Relaxed structures from a DFT study of a Si dangling bond (backed by two Si and one O) near the interface of HfSiO4 on Si(001)

They can include metastable forms and reference structures, such as a clean host or a free molecule. Learned potentials proposed many of the starting structures, and made any amorphous part.

A reaction's end (H5Hf19O88Si123, net moment 1 μB), relaxed in r2SCAN:
235
Lattice="10.8885 0 0 0 10.8885 0 -1.2979 0.0441 32.6726" pbc="T T T"
O 1.184 3.95 0.089
O 3.582 6.806 0.086
O 9.237 1.445 0.158
Si 4.812 5.757 0.444
Si 5.625 10.154 0.428
H 5.289 2.001 0.484
Si 0.237 5.244 0.454
Si 8.102 2.535 0.621
Si 7.44 8.599 0.622
Si 10.336 0.354 0.69
Si 2.543 7.924 0.727
Si 2.263 2.89 0.752
Si 6.258 1.376 1.514
Si 9.323 4.195 1.748
Si 6.437 6.853 1.809
Si 3.826 4.147 1.925
Si 3.831 9.521 1.862
Si 9.161 9.582 1.877
Si 1.029 1.414 2.049
Si 1.08 6.745 2.062
Si 7.876 5.484 3.108
Si 2.459 0.004 3.233
Si 5.171 2.704 3.204
Si 10.537 8.19 3.231
Si 7.827 0.027 3.275
Si 10.57 2.851 3.295
Si 5.109 8.144 3.287
Si 2.479 5.439 3.385
Si 6.554 4.094 4.53
Si 3.785 1.39 4.599
Si 9.193 1.434 4.592
Si 9.172 6.829 4.573
Si 1.066 9.537 4.574
Si 6.472 9.546 4.617
Si 1.062 4.11 4.693
Si 3.8 6.829 4.704
Si 10.59 0.042 5.916
Si 5.125 0.028 5.974
Si 2.422 2.72 5.996
Si 7.866 2.772 5.972
Si 5.196 5.438 5.958
Si 10.557 5.497 5.969
Si 2.406 8.204 5.993
Si 7.845 8.183 5.967
Si 1.05 1.365 7.345
Si 6.501 1.396 7.312
Si 3.804 4.1 7.312
Si 9.225 4.121 7.346
Si 1.036 6.843 7.328
Si 9.232 9.562 7.284
Si 6.511 6.813 7.354
Si 3.769 9.564 7.354
Si 7.866 0.021 8.65
Si 2.424 5.473 8.649
Si 2.411 0.024 8.723
Si -0.303 2.747 8.698
Si 5.155 2.752 8.679
Si 7.872 5.466 8.726
Si -0.311 8.211 8.673
Si 5.134 8.184 8.702
Si 3.806 1.405 10.04
Si 9.196 1.376 10.035
Si 1.089 4.119 10.031
Si 6.525 9.554 10.042
Si 6.492 4.099 10.074
Si 3.753 6.821 10.052
Si 9.236 6.857 10.052
Si 1.044 9.533 10.066
Si 5.167 0.041 11.391
Si 7.831 2.706 11.427
Si 2.477 2.786 11.393
Si -0.27 5.494 11.378
Si 5.122 5.475 11.415
Si 2.402 8.171 11.438
Si 7.87 8.195 11.43
Si -0.336 10.899 11.385
Si 1.087 1.383 12.637
Si 9.23 4.12 12.669
Si 3.813 9.561 12.726
Si 3.813 4.126 12.836
Si 1.051 6.81 12.832
Si 6.478 6.835 12.772
Si 9.215 9.562 12.809
Si 6.47 1.36 12.854
Si -0.246 2.761 13.934
Si 2.424 0.045 14.011
Si 7.837 5.405 14.051
Si 5.152 8.25 14.148
Si 5.137 2.75 14.249
Si 2.451 5.48 14.212
Si -0.338 8.179 14.174
Si 7.833 10.87 14.218
Si 9.302 1.455 15.301
Si 1.039 4.04 15.425
Si 9.072 6.826 15.44
Si 1.135 9.57 15.411
Si 3.651 1.383 15.512
Si 6.588 4.079 15.585
Si 3.841 6.876 15.556
Si 6.507 9.499 15.692
Si -0.145 0.201 16.616
Si -0.514 5.306 16.591
Si 5.608 5.88 16.723
Si 8.344 2.972 16.803
Si 2.722 8.531 16.829
Si 4.883 10.793 16.829
Si 1.999 2.449 16.894
Si 7.306 7.548 16.895
O 9.346 4.208 17.259
O 0.884 1.28 17.383
O 3.835 9.643 17.532
H 9.962 10.342 17.631
O 0.31 6.186 17.678
O 5.344 0.821 18.115
O 8.191 2.044 18.106
H 5.234 5.527 18.114
O 2.058 8.212 18.292
O 2.366 2.986 18.376
O 7.614 7.541 18.508
Hf 0.566 7.168 19.32
O 3.136 0.643 19.624
Si 4.769 1 19.611
O -0.327 0.453 19.843
O 9.897 8.566 19.777
Hf 3.179 9.416 19.896
Hf 8.824 1.724 19.962
Hf 1.502 2.098 19.983
O 9.796 5.886 20.011
O -0.131 3.262 20.149
O 4.14 7.732 20.092
O 5.077 2.447 20.233
O 7.496 0.387 20.305
O 4.319 5.046 20.251
O 1.93 6.251 20.329
Hf 8.227 7.291 20.371
O 1.255 9.215 20.351
O 8.306 3.639 20.454
Si -0.245 9.844 20.515
O 5.187 10.537 20.476
Si 9.697 4.389 20.725
Si 3.502 6.369 20.737
Si 4.227 3.62 21.01
O 2.687 3.17 21.096
O 7.587 8.989 21.279
Si 6.608 10.363 21.446
O 7.031 6.226 21.66
O 1.375 0.949 21.89
O 9.322 1.663 22.111
O 3.157 9.759 22.055
O -0.641 9.906 22.077
O 9.944 4.73 22.3
O 3.61 6.568 22.318
O 9.283 7.361 22.354
O 4.892 3.881 22.5
O 5.725 9.245 22.611
Si 2.656 0.295 22.717
O 6.903 0.57 22.658
O 3.828 1.35 22.916
Si 8.009 1.669 23.127
Si 9.649 6.034 23.227
Hf 7.335 8.004 23.203
Hf -0.192 0.397 23.32
Hf 6.539 5.041 23.33
Hf 4.119 8.191 23.326
O 7.324 3.11 23.374
O 5.725 6.966 23.906
O 2.071 7.992 24.023
O 8.237 5.899 24.06
O 1.843 10.902 24.106
Hf 4.571 2.676 24.195
O 0.034 6.18 24.186
O 8.896 0.995 24.356
O 7.832 9.14 24.669
Si 1.336 6.814 24.884
O 5.673 1.3 25.017
O -0.24 10.02 24.958
O 5.61 4.382 25.165
O 2.438 5.662 25.211
O 3.968 9.216 25.159
O 3.007 3.108 25.322
Hf 1.737 9.429 25.725
Hf 8.858 10.32 25.801
Si 2.527 4.384 26.202
O 0.957 7.675 26.203
Si 5.906 1.095 26.58
Si 4.528 9.266 26.683
O 7.443 0.678 26.918
O 1.067 4.266 26.923
O -1.051 1.174 26.952
O 5.657 8.164 27.052
O 5.054 10.728 27.084
Hf 5.71 4.422 27.208
O 1.206 10.623 27.226
O 5.625 2.492 27.305
O 3.584 4.601 27.444
O 8.983 9.175 27.411
O 3.159 9.085 27.514
O 7.638 4.725 27.695
Si 0.211 0.773 27.825
O 1.139 2.009 28.404
O 5.188 6.14 28.63
Si 5.8 7.646 28.609
Hf 8.409 1.099 28.674
Hf 0.613 4.094 28.773
O 9.582 3.225 28.861
Si 8.665 4.622 28.942
Si 8.468 8.895 28.909
O -0.903 5.63 29.026
O 7.382 7.679 28.992
O 3.539 0.827 29.077
O -0.591 0.304 29.19
O 5.27 3.817 29.535
O 7.831 10.272 29.464
Si 2.315 1.687 29.59
O 1.629 5.714 29.638
O 4.902 8.557 29.574
Hf 3.332 9.752 29.647
Hf 3.686 5.037 29.703
O 7.202 2.099 29.787
O -1.099 8.513 29.834
O 2.422 3.301 29.895
O 1.589 8.762 29.904
O 7.745 4.596 30.284
Si 6.583 3.438 30.409
Hf 0.181 7.02 30.383
O 1.572 0.666 30.619
Hf 0.187 10.101 30.75
O 3.967 5.379 31.596
O 3.815 10.171 31.561
O -0.945 6.103 31.714
O 6.181 3.274 31.949
H 6.581 8.222 31.936
O -1.061 10.793 32.048
O 0.41 8.43 32.058
H 1.638 2.241 32.312

A reaction's end (H5Hf19O88Si123, net moment 1 μB), relaxed in r2SCAN:
235
Lattice="10.8885 0 0 0 10.8885 0 -1.2979 0.0441 32.6726" pbc="T T T"
O 9.227 1.423 0.149
O 1.16 3.927 0.079
O 3.582 6.808 0.076
Si 4.821 5.768 0.425
Si 0.228 5.237 0.454
Si 5.619 10.232 0.451
Si 8.097 2.504 0.637
Si 7.418 8.632 0.626
Si 10.308 0.318 0.692
Si 2.243 2.858 0.724
Si 2.55 7.926 0.728
Si 9.315 4.185 1.737
Si 6.478 1.224 1.767
Si 6.436 6.86 1.799
Si 3.833 4.123 1.861
Si 3.839 9.524 1.861
Si 9.162 9.552 1.898
Si 1.02 1.381 2.026
Si 1.095 6.728 2.056
Si 5.175 2.673 3.135
Si 7.873 5.482 3.095
Si 10.546 8.165 3.227
Si 2.456 10.878 3.226
Si 7.842 0.019 3.29
Si 10.572 2.836 3.277
Si 5.116 8.143 3.286
Si 2.501 5.412 3.361
Si 6.542 4.077 4.492
Si 3.793 1.38 4.571
Si 9.215 1.42 4.601
Si 9.179 6.81 4.569
Si 1.068 9.521 4.569
Si 6.487 9.526 4.628
Si 1.075 4.092 4.671
Si 3.807 6.815 4.69
Si 10.603 0.029 5.919
Si 5.203 5.421 5.94
Si 5.13 0.019 5.96
Si 2.433 2.705 5.979
Si 7.862 2.763 5.95
Si 10.568 5.477 5.954
Si 2.411 8.189 5.982
Si 7.853 8.163 5.969
Si 1.064 1.352 7.337
Si 6.504 1.387 7.301
Si 3.809 4.088 7.3
Si 9.226 4.108 7.33
Si 1.04 6.829 7.318
Si 6.517 6.793 7.346
Si 9.24 9.549 7.282
Si 3.775 9.553 7.342
Si 7.871 0.012 8.641
Si 2.431 5.461 8.639
Si 2.42 0.012 8.718
Si -0.298 2.735 8.683
Si 5.16 2.743 8.67
Si 7.881 5.453 8.719
Si -0.304 8.198 8.667
Si 5.14 8.173 8.69
Si 3.813 1.395 10.035
Si 9.203 1.366 10.026
Si 1.092 4.109 10.021
Si 3.759 6.811 10.043
Si 9.241 6.847 10.047
Si 6.53 9.544 10.033
Si 6.499 4.088 10.066
Si 1.051 9.522 10.06
Si 5.174 0.032 11.385
Si 7.838 2.697 11.42
Si 2.482 2.778 11.385
Si -0.264 5.485 11.371
Si 5.13 5.468 11.407
Si 2.409 8.162 11.432
Si 7.875 8.187 11.422
Si -0.33 10.891 11.378
Si 1.091 1.377 12.632
Si 9.236 4.113 12.664
Si 3.82 9.554 12.72
Si 6.477 1.352 12.848
Si 3.819 4.12 12.829
Si 1.058 6.802 12.827
Si 6.483 6.829 12.767
Si 9.22 9.556 12.803
Si -0.241 2.755 13.931
Si 2.431 0.041 14.006
Si 7.845 5.4 14.046
Si 5.158 8.245 14.145
Si 5.143 2.745 14.242
Si 2.459 5.475 14.207
Si -0.331 8.173 14.168
Si 7.839 10.863 14.214
Si 9.307 1.449 15.299
Si 1.044 4.038 15.421
Si 9.078 6.823 15.438
Si 1.141 9.566 15.405
Si 3.657 1.38 15.508
Si 6.593 4.075 15.579
Si 3.846 6.872 15.556
Si 6.511 9.495 15.69
Si -0.138 0.196 16.611
Si -0.507 5.305 16.59
Si 5.615 5.876 16.72
Si 8.349 2.97 16.8
Si 2.727 8.531 16.827
Si 4.888 10.794 16.829
Si 2.003 2.447 16.889
Si 7.312 7.546 16.894
O 9.353 4.205 17.256
O 0.892 1.275 17.377
O 3.838 9.645 17.531
H 9.974 10.337 17.63
O 0.314 6.183 17.682
O 5.348 0.823 18.115
O 8.193 2.048 18.107
H 5.242 5.519 18.111
O 2.058 8.217 18.29
O 2.366 2.988 18.371
O 7.62 7.543 18.508
Hf 0.57 7.173 19.32
O 3.14 0.651 19.624
Si 4.773 1.008 19.611
O -0.326 0.461 19.844
O 9.901 8.573 19.78
Hf 3.183 9.424 19.895
Hf 8.827 1.734 19.963
Hf 1.506 2.107 19.983
O 9.798 5.895 20.016
O 4.145 7.741 20.083
O 5.08 2.456 20.233
O -0.128 3.271 20.153
O 7.5 0.398 20.311
O 4.323 5.056 20.257
O 1.935 6.263 20.333
Hf 8.229 7.301 20.373
O 1.258 9.226 20.35
O 8.31 3.648 20.458
Si -0.242 9.853 20.515
O 5.192 10.547 20.479
Si 9.701 4.398 20.729
Si 3.509 6.383 20.738
Si 4.232 3.628 21.013
O 2.69 3.179 21.094
O 7.588 8.999 21.282
Si 6.611 10.374 21.45
O 7.032 6.237 21.665
O 1.378 0.959 21.888
O 9.323 1.674 22.114
O 3.162 9.768 22.056
O -0.638 9.917 22.078
O 9.948 4.741 22.305
O 3.621 6.592 22.318
O 9.284 7.371 22.356
O 4.893 3.889 22.504
O 5.728 9.257 22.617
Si 2.66 0.305 22.715
O 6.905 0.58 22.664
O 3.831 1.36 22.92
Si 8.011 1.68 23.131
Si 9.652 6.045 23.231
Hf 7.339 8.016 23.207
Hf -0.19 0.409 23.32
Hf 6.539 5.053 23.333
Hf 4.125 8.207 23.337
O 7.317 3.116 23.382
O 5.729 6.978 23.915
O 2.08 8.008 24.032
O 8.239 5.908 24.062
O 1.844 10.911 24.101
Hf 4.579 2.68 24.203
O 0.037 6.2 24.189
O 8.899 1.012 24.361
O 7.838 9.154 24.671
Si 1.337 6.833 24.89
O 5.659 1.292 25.04
O -0.24 10.036 24.962
O 5.616 4.392 25.17
O 2.436 5.678 25.215
O 3.974 9.245 25.175
O 3.014 3.125 25.322
Hf 1.741 9.451 25.726
Hf 8.858 10.338 25.806
Si 2.525 4.396 26.204
O 0.957 7.697 26.208
Si 5.898 1.105 26.606
Si 4.527 9.287 26.703
O 7.438 0.688 26.937
O 1.064 4.277 26.924
O -1.054 1.192 26.966
O 5.671 8.196 27.06
O 5.034 10.753 27.137
Hf 5.708 4.436 27.21
O 1.242 10.698 27.187
O 5.614 2.507 27.318
O 3.582 4.623 27.444
O 8.997 9.189 27.409
O 3.162 9.09 27.534
O 7.626 4.73 27.727
Si 0.223 0.801 27.825
O 1.109 2.043 28.45
O 5.202 6.155 28.619
Si 5.826 7.658 28.61
Hf 8.419 1.109 28.688
Hf 0.594 4.132 28.775
O 9.567 3.233 28.889
Si 8.49 8.906 28.909
Si 8.643 4.623 28.981
O 7.409 7.683 28.987
O -0.93 5.639 29.055
O -0.569 0.286 29.18
O 3.45 0.86 29.154
O 7.844 10.278 29.467
O 5.241 3.826 29.556
O 1.619 5.776 29.619
O 4.94 8.562 29.593
Si 2.25 1.748 29.681
Hf 3.674 5.077 29.687
Hf 3.383 9.774 29.659
O 7.175 2.096 29.779
O -1.076 8.529 29.831
O 2.375 3.378 29.904
O 1.626 8.865 29.929
O 7.717 4.58 30.323
Si 6.551 3.422 30.426
Hf 0.169 7.045 30.407
O 1.466 0.843 30.778
Hf 0.209 10.158 30.781
O 3.983 5.417 31.575
O 3.829 10.246 31.573
O -0.951 6.107 31.72
H 3.996 2.233 31.815
H 6.557 8.273 31.934
O 6.133 3.211 31.965
O -1.125 10.736 32.041
H 3.307 2.202 32.102
O 0.42 8.438 32.058

A reaction's end (H5Hf19O88Si123, net moment 1 μB), relaxed in r2SCAN:
235
Lattice="10.8885 0 0 0 10.8885 0 -1.2979 0.0441 32.6726" pbc="T T T"
O 9.236 1.437 0.143
O 1.174 3.933 0.079
O 3.565 6.792 0.082
Si 0.216 5.221 0.443
Si 4.811 5.765 0.428
Si 5.694 10.254 0.401
H 2.95 10.625 0.403
Si 8.092 2.508 0.626
Si 7.455 8.638 0.618
Si 10.341 0.352 0.684
Si 2.257 2.878 0.745
Si 2.505 7.894 0.707
Si 3.634 9.775 1.519
Si 9.297 4.195 1.728
Si 6.479 1.247 1.764
Si 6.427 6.888 1.781
Si 3.83 4.144 1.894
Si 9.187 9.578 1.887
Si 1.015 1.423 2.06
Si 1.069 6.713 2.059
Si 5.173 2.685 3.146
Si 7.86 5.501 3.092
Si 10.545 8.176 3.226
Si 2.434 0.005 3.253
Si 7.851 0.04 3.278
Si 10.552 2.865 3.287
Si 5.127 8.171 3.272
Si 2.489 5.427 3.374
Si 6.538 4.093 4.495
Si 3.79 1.391 4.58
Si 9.209 1.439 4.604
Si 9.168 6.828 4.565
Si 1.06 9.525 4.581
Si 6.478 9.559 4.612
Si 1.06 4.112 4.683
Si 3.797 6.855 4.67
Si 10.595 0.044 5.92
Si 5.194 5.446 5.929
Si 5.127 0.037 5.965
Si 2.423 2.718 5.981
Si 7.856 2.78 5.955
Si 10.557 5.5 5.961
Si 2.406 8.203 5.992
Si 7.839 8.181 5.96
Si 1.056 1.365 7.34
Si 6.499 1.405 7.305
Si 3.799 4.109 7.294
Si 9.22 4.125 7.333
Si 1.034 6.844 7.324
Si 6.506 6.812 7.34
Si 3.771 9.569 7.345
Si 9.228 9.565 7.28
Si 7.863 0.027 8.644
Si 2.422 5.474 8.642
Si 2.413 0.026 8.719
Si -0.305 2.749 8.685
Si 5.151 2.763 8.666
Si 7.87 5.47 8.716
Si -0.313 8.215 8.667
Si 5.133 8.187 8.692
Si 3.805 1.412 10.033
Si 9.196 1.38 10.028
Si 1.085 4.12 10.023
Si 3.751 6.825 10.044
Si 9.233 6.862 10.045
Si 6.523 9.558 10.035
Si 6.49 4.104 10.066
Si 1.043 9.537 10.06
Si -0.337 0.016 11.38
Si 5.165 0.047 11.384
Si 7.83 2.711 11.419
Si 2.474 2.789 11.388
Si -0.273 5.498 11.37
Si 5.121 5.481 11.409
Si 2.401 8.175 11.432
Si 7.868 8.2 11.424
Si 1.085 1.388 12.634
Si 9.228 4.125 12.664
Si 3.812 9.567 12.72
Si 6.469 1.365 12.848
Si 3.811 4.131 12.83
Si 1.049 6.813 12.826
Si 6.476 6.84 12.768
Si 9.213 9.567 12.803
Si -0.248 2.767 13.931
Si 2.422 0.05 14.008
Si 7.835 5.409 14.046
Si 5.151 8.256 14.143
Si 5.135 2.756 14.244
Si 2.45 5.485 14.207
Si -0.34 8.183 14.168
Si 7.83 10.874 14.213
Si 9.299 1.459 15.296
Si 1.038 4.045 15.423
Si 9.07 6.831 15.436
Si 1.133 9.573 15.407
Si 3.65 1.389 15.509
Si 6.587 4.083 15.582
Si 3.84 6.882 15.552
Si 6.505 9.504 15.689
Si -0.148 0.203 16.609
Si -0.515 5.313 16.589
Si 5.607 5.886 16.719
Si 8.344 2.976 16.802
Si 2.72 8.537 16.828
Si 4.882 10.8 16.828
Si 1.996 2.452 16.892
Si 7.306 7.553 16.894
O 9.346 4.214 17.255
O 0.881 1.282 17.373
O 3.834 9.649 17.528
H 9.96 10.347 17.628
O 0.308 6.194 17.676
O 5.343 0.826 18.114
O 8.195 2.048 18.106
H 5.23 5.531 18.109
O 2.058 8.218 18.291
O 2.361 2.987 18.375
O 7.616 7.547 18.507
Hf 0.567 7.173 19.32
O 3.137 0.649 19.625
Si 4.77 1.006 19.612
O -0.322 0.458 19.846
O 9.9 8.572 19.779
Hf 3.181 9.423 19.901
Hf 8.827 1.729 19.963
Hf 1.504 2.104 19.99
O 9.797 5.892 20.012
O 4.14 7.738 20.093
O 5.078 2.453 20.235
O -0.128 3.269 20.152
O 7.498 0.394 20.306
O 4.322 5.05 20.255
O 1.932 6.254 20.326
Hf 8.227 7.298 20.373
O 1.257 9.219 20.354
O 8.309 3.643 20.454
Si -0.242 9.849 20.519
O 5.19 10.543 20.477
Si 9.698 4.395 20.726
Si 3.503 6.373 20.738
Si 4.231 3.624 21.015
O 2.69 3.176 21.099
O 7.589 8.996 21.28
Si 6.61 10.37 21.448
O 7.033 6.231 21.659
O 1.379 0.955 21.897
O 9.326 1.668 22.111
O 3.16 9.767 22.057
O -0.637 9.912 22.081
O 9.944 4.738 22.301
O 3.609 6.573 22.319
O 9.283 7.368 22.353
O 4.894 3.885 22.506
O 5.727 9.253 22.612
Si 2.661 0.302 22.723
O 6.909 0.576 22.66
O 3.833 1.357 22.922
Si 8.014 1.677 23.129
Si 9.649 6.042 23.228
Hf 7.339 8.015 23.207
Hf -0.188 0.403 23.326
Hf 6.54 5.048 23.331
Hf 4.121 8.197 23.325
O 7.327 3.117 23.375
O 5.727 6.972 23.904
O 2.072 8.001 24.022
O 8.237 5.909 24.061
O 1.849 10.907 24.112
Hf 4.579 2.679 24.206
O 0.033 6.193 24.187
O 8.903 1.01 24.362
O 7.835 9.156 24.668
Si 1.337 6.823 24.881
O 5.681 1.297 25.022
O -0.237 10.032 24.967
O 5.616 4.387 25.168
O 2.435 5.665 25.202
O 3.977 9.211 25.161
O 3.011 3.115 25.327
Hf 1.747 9.434 25.734
Hf 8.859 10.336 25.809
Si 2.522 4.392 26.2
O 0.965 7.679 26.206
Si 5.912 1.096 26.588
Si 4.543 9.253 26.683
O 7.453 0.706 26.935
O 1.061 4.277 26.923
O -1.047 1.155 26.979
O 5.662 8.141 27.05
O 5.09 10.707 27.085
Hf 5.703 4.418 27.212
O 1.207 10.604 27.247
O 5.59 2.491 27.3
O 3.579 4.624 27.44
O 8.977 9.179 27.407
O 3.173 9.094 27.516
O 7.623 4.692 27.729
Si 0.215 0.755 27.851
O 1.138 2.014 28.385
O 5.2 6.135 28.643
Si 5.814 7.642 28.613
Hf 8.419 1.089 28.703
Hf 0.597 4.091 28.77
O 9.568 3.195 28.898
Si 8.483 8.891 28.91
O 3.561 0.862 29.014
Si 8.64 4.585 28.983
O -0.935 5.601 29.043
O 7.397 7.672 28.994
O -0.57 0.294 29.226
Si 2.337 1.706 29.548
O 5.236 3.804 29.543
O 7.839 10.259 29.477
O 1.609 5.716 29.633
O 4.917 8.561 29.57
Hf 3.372 9.796 29.642
Hf 3.673 5.057 29.689
O 7.161 2.069 29.782
O -1.068 8.515 29.812
O 2.416 3.318 29.873
O 1.654 8.79 29.961
O 7.711 4.546 30.323
Si 6.534 3.396 30.423
Hf 0.148 7.003 30.39
O 1.626 0.675 30.584
Hf 0.248 10.107 30.794
O 3.962 10.301 31.513
O 3.97 5.392 31.584
O -0.991 6.068 31.7
H 6.591 8.272 31.927
O 6.099 3.192 31.959
O 0.344 8.357 32.038
O -1.068 10.783 32.041
H 1.647 2.23 32.311

A reaction's end (H5Hf19O88Si123, net moment 1 μB), relaxed in r2SCAN:
235
Lattice="10.8885 0 0 0 10.8885 0 -1.2979 0.0441 32.6726" pbc="T T T"
O 9.233 1.421 0.144
O 1.165 3.924 0.074
O 3.588 6.806 0.071
Si 0.234 5.234 0.449
Si 4.826 5.764 0.421
Si 5.625 10.228 0.445
Si 8.103 2.501 0.633
Si 7.423 8.629 0.621
Si 10.314 0.315 0.688
Si 2.249 2.855 0.719
Si 2.556 7.923 0.723
Si 9.321 4.181 1.733
Si 6.484 1.221 1.762
Si 6.442 6.857 1.794
Si 3.839 4.12 1.857
Si 3.845 9.521 1.856
Si 9.168 9.549 1.893
Si 1.026 1.378 2.021
Si 1.101 6.725 2.052
Si 5.181 2.67 3.131
Si 7.879 5.479 3.091
Si 10.553 8.162 3.222
Si 2.462 10.875 3.222
Si 7.848 0.016 3.285
Si 10.578 2.833 3.273
Si 5.122 8.14 3.281
Si 2.507 5.409 3.356
Si 6.548 4.073 4.488
Si 3.8 1.377 4.567
Si 9.222 1.417 4.597
Si 9.185 6.807 4.565
Si 1.075 9.518 4.565
Si 6.493 9.523 4.623
Si 1.081 4.089 4.667
Si 3.814 6.812 4.685
Si 10.609 0.026 5.914
Si 7.868 2.76 5.946
Si 5.209 5.418 5.936
Si 10.575 5.474 5.95
Si 5.136 0.016 5.956
Si 2.44 2.702 5.974
Si 2.417 8.185 5.978
Si 7.859 8.16 5.965
Si 1.071 1.349 7.332
Si 6.511 1.385 7.297
Si 3.816 4.085 7.295
Si 9.233 4.105 7.325
Si 1.047 6.826 7.314
Si 6.523 6.79 7.342
Si 9.246 9.546 7.278
Si 3.781 9.55 7.338
Si 2.437 5.458 8.635
Si 7.877 10.898 8.636
Si -0.292 2.732 8.679
Si 5.166 2.74 8.666
Si 7.887 5.449 8.714
Si -0.297 8.195 8.663
Si 5.147 8.17 8.685
Si 2.426 10.897 8.713
Si 3.819 1.392 10.03
Si 9.209 1.363 10.022
Si 1.099 4.105 10.016
Si 3.765 6.808 10.038
Si 9.248 6.844 10.042
Si 6.536 9.541 10.028
Si 6.505 4.085 10.062
Si 1.057 9.519 10.055
Si 5.18 0.029 11.38
Si 7.845 2.694 11.416
Si 2.488 2.774 11.381
Si -0.257 5.481 11.367
Si 5.136 5.465 11.403
Si 2.415 8.159 11.428
Si 7.882 8.184 11.418
Si -0.324 10.888 11.374
Si 1.097 1.374 12.628
Si 9.242 4.11 12.659
Si 3.826 9.551 12.716
Si 6.483 1.348 12.844
Si 3.824 4.116 12.824
Si 1.064 6.799 12.822
Si 6.489 6.825 12.763
Si 9.226 9.552 12.799
Si -0.235 2.752 13.927
Si 2.437 0.037 14.001
Si 7.85 5.397 14.041
Si 5.164 8.241 14.141
Si 5.149 2.741 14.238
Si 2.465 5.471 14.203
Si -0.326 8.169 14.164
Si 7.844 10.859 14.21
Si 9.312 1.446 15.294
Si 1.049 4.034 15.417
Si 9.083 6.819 15.433
Si 1.147 9.562 15.4
Si 3.663 1.377 15.504
Si 6.599 4.071 15.575
Si 3.852 6.869 15.551
Si 6.516 9.492 15.686
Si -0.133 0.192 16.607
Si -0.502 5.301 16.586
Si 5.62 5.872 16.715
Si 8.354 2.966 16.795
Si 2.731 8.527 16.823
Si 4.893 10.79 16.825
Si 2.008 2.443 16.885
Si 7.317 7.542 16.89
O 9.358 4.201 17.251
O 0.896 1.272 17.373
O 3.843 9.641 17.527
H 9.978 10.333 17.625
O 0.318 6.179 17.678
O 5.352 0.819 18.111
O 8.198 2.043 18.103
H 5.247 5.515 18.106
O 2.063 8.213 18.285
O 2.371 2.984 18.367
O 7.624 7.539 18.504
Hf 0.574 7.17 19.316
O 3.144 0.647 19.62
Si 4.777 1.004 19.607
O -0.322 0.457 19.84
O 9.905 8.569 19.776
Hf 3.187 9.42 19.892
Hf 8.831 1.729 19.959
Hf 1.509 2.103 19.979
O 9.802 5.891 20.012
O -0.124 3.267 20.148
O 4.149 7.737 20.079
O 5.083 2.452 20.229
O 7.503 0.394 20.307
O 4.327 5.052 20.253
O 1.939 6.259 20.329
O 1.262 9.222 20.346
Hf 8.233 7.297 20.369
O 8.314 3.644 20.454
Si -0.238 9.849 20.511
O 5.195 10.543 20.475
Si 9.705 4.394 20.725
Si 3.512 6.378 20.734
Si 4.235 3.624 21.009
O 2.694 3.174 21.091
O 7.592 8.995 21.278
Si 6.614 10.37 21.446
O 7.035 6.233 21.661
O 1.382 0.955 21.884
O 9.327 1.67 22.11
O 3.166 9.764 22.052
O -0.634 9.913 22.074
O 9.952 4.737 22.3
O 3.624 6.587 22.314
O 9.287 7.367 22.352
O 4.897 3.885 22.5
O 5.732 9.253 22.613
Si 2.663 0.301 22.711
O 6.909 0.576 22.66
O 3.835 1.356 22.916
Si 8.015 1.676 23.126
Si 9.655 6.041 23.227
Hf 7.343 8.012 23.204
Hf -0.186 0.405 23.316
Hf 6.542 5.049 23.328
Hf 4.129 8.203 23.333
O 7.322 3.113 23.377
O 5.733 6.974 23.91
O 2.084 8.004 24.027
O 8.243 5.904 24.058
O 1.847 10.907 24.097
Hf 4.583 2.676 24.199
O 0.04 6.196 24.185
O 8.903 1.008 24.357
O 7.841 9.151 24.667
Si 1.341 6.829 24.886
O 5.663 1.288 25.036
O -0.236 10.032 24.958
O 5.619 4.388 25.166
O 2.44 5.673 25.211
O 3.978 9.241 25.17
O 3.017 3.121 25.318
Hf 1.745 9.447 25.722
Hf 8.862 10.335 25.801
Si 2.528 4.392 26.199
O 0.961 7.693 26.203
Si 5.902 1.101 26.602
Si 4.532 9.282 26.697
O 7.442 0.684 26.932
O 1.068 4.273 26.92
O -1.05 1.188 26.962
O 5.675 8.191 27.055
O 5.039 10.748 27.132
Hf 5.712 4.431 27.205
O 1.245 10.693 27.183
O 5.617 2.503 27.313
O 3.586 4.619 27.439
O 9.001 9.185 27.405
O 3.166 9.086 27.529
O 7.63 4.726 27.722
Si 0.227 0.797 27.821
O 1.113 2.038 28.444
O 5.206 6.151 28.614
Si 5.83 7.654 28.605
Hf 8.423 1.105 28.683
Hf 0.598 4.128 28.771
O 9.571 3.228 28.884
Si 8.494 8.902 28.904
Si 8.647 4.619 28.976
O 7.413 7.679 28.982
O 3.454 0.855 29.148
O -0.926 5.635 29.05
O -0.565 0.283 29.176
O 7.848 10.275 29.462
O 5.245 3.822 29.553
O 1.623 5.771 29.615
O 4.944 8.558 29.588
Si 2.255 1.743 29.675
Hf 3.679 5.073 29.682
Hf 3.387 9.769 29.654
O 7.179 2.092 29.775
O -1.072 8.526 29.826
O 2.38 3.374 29.898
O 1.63 8.861 29.924
O 7.721 4.577 30.318
Si 6.555 3.419 30.422
Hf 0.173 7.041 30.402
O 1.47 0.84 30.773
Hf 0.213 10.154 30.776
O 3.988 5.412 31.571
O 3.833 10.242 31.568
O -0.946 6.104 31.715
H 4.003 2.242 31.813
H 6.563 8.27 31.929
O 6.138 3.209 31.961
O -1.12 10.732 32.037
H 3.314 2.19 32.096
O 0.426 8.435 32.053
